Relaxed crystal structures

LiMnO4 (Cmcm), relaxed in r2SCAN+U:
{"group": "Cmcm", "cell": {"a": 5.465, "b": 8.281, "c": 6.301}, "sites": [["Li", "4a", 0, 0, 0], ["Mn", "4c", 0, 0.3581, 0.25], ["O", "8f", 0, 0.2484, 0.0447], ["O", "8g", 0.2409, 0.4702, 0.25]]}

Sr5Mn3O8 (F222), relaxed in r2SCAN+U:
{"group": "F222", "cell": {"a": 9.621, "b": 7.009, "c": 14.044}, "sites": [["Mn", "4a", 0, 0, 0], ["Mn", "8h", 0.25, 0.25, 0.1321], ["Sr", "4b", 0, 0, 0.5], ["Sr", "8g", 0, 0, 0.2466], ["Sr", "8h", 0.25, 0.25, 0.6173], ["O", "8e", 0.2307, 0, 0], ["O", "16k", 0.0192, 0.2439, 0.1203], ["O", "8i", 0.25, 0.0176, 0.25]]}

RaMnO2 (P41212), relaxed in r2SCAN+U:
{"group": "P4_12_12", "cell": {"a": 5.669, "c": 8.984}, "sites": [["Ra", "4a", 0.7277, 0.7277, 0], ["Mn", "4a", 0.2866, 0.2866, 0], ["O", "8b", 0.2464, 0.1464, 0.2085]]}

Na2MnO4 (Fd-3m), relaxed in r2SCAN+U:
{"group": "Fd-3m", "origin": 2, "cell": {"a": 8.803}, "sites": [["Mn", "8a", 0.125, 0.125, 0.125], ["Na", "16d", 0.5, 0.5, 0.5], ["O", "32e", 0.2331, 0.2331, 0.2331]]}

K2MnO4 (Fd-3m), relaxed in r2SCAN+U:
{"group": "Fd-3m", "origin": 2, "cell": {"a": 9.662}, "sites": [["Mn", "8a", 0.125, 0.125, 0.125], ["K", "16d", 0.5, 0.5, 0.5], ["O", "32e", 0.2234, 0.2234, 0.2234]]}

MnMo2O4 (R-3m), relaxed in r2SCAN+U:
{"group": "R-3m", "cell": {"a": 6.414, "c": 14.78}, "sites": [["Mn", "6c", 0, 0, 0.3779], ["Mo", "3a", 0, 0, 0], ["Mo", "9d", 0.5, 0, 0.5], ["O", "6c", 0, 0, 0.2388], ["O", "18h", 0.1554, 0.8446, 0.0871]]}

MnMo2O4 (Ima2), relaxed in r2SCAN:
{"group": "Ima2", "cell": {"a": 6.39, "b": 7.471, "c": 6.486}, "sites": [["Mn", "4b", 0.25, 0.1246, 0], ["Mo", "4a", 0, 0, 0.4921], ["Mo", "4b", 0.25, 0.7141, 0.189], ["O", "4b", 0.25, 0.0641, 0.6899], ["O", "4b", 0.25, 0.5019, 0.7708], ["O", "8c", 0.0436, 0.7222, 0.4552]]}

MnMo2O4 (Cmcm), relaxed in r2SCAN+U:
{"group": "Cmcm", "cell": {"a": 3.02, "b": 10.256, "c": 10.281}, "sites": [["Mn", "4c", 0, 0.3835, 0.25], ["Mo", "8f", 0, 0.1314, 0.0721], ["O", "4c", 0, 0.0298, 0.25], ["O", "8f", 0, 0.2266, 0.615], ["O", "4b", 0, 0.5, 0]]}

MnMo2O4 (P2/m), relaxed in r2SCAN+U:
{"group": "P2/m", "cell": {"a": 5.138, "b": 3.247, "c": 5.419, "beta": 106.94}, "sites": [["Mo", "1a", 0, 0, 0], ["Mo", "1e", 0.5, 0.5, 0], ["Mn", "1f", 0, 0.5, 0.5], ["O", "2m", 0.2685, 0, 0.7677], ["O", "2n", 0.7878, 0.5, 0.7785]]}
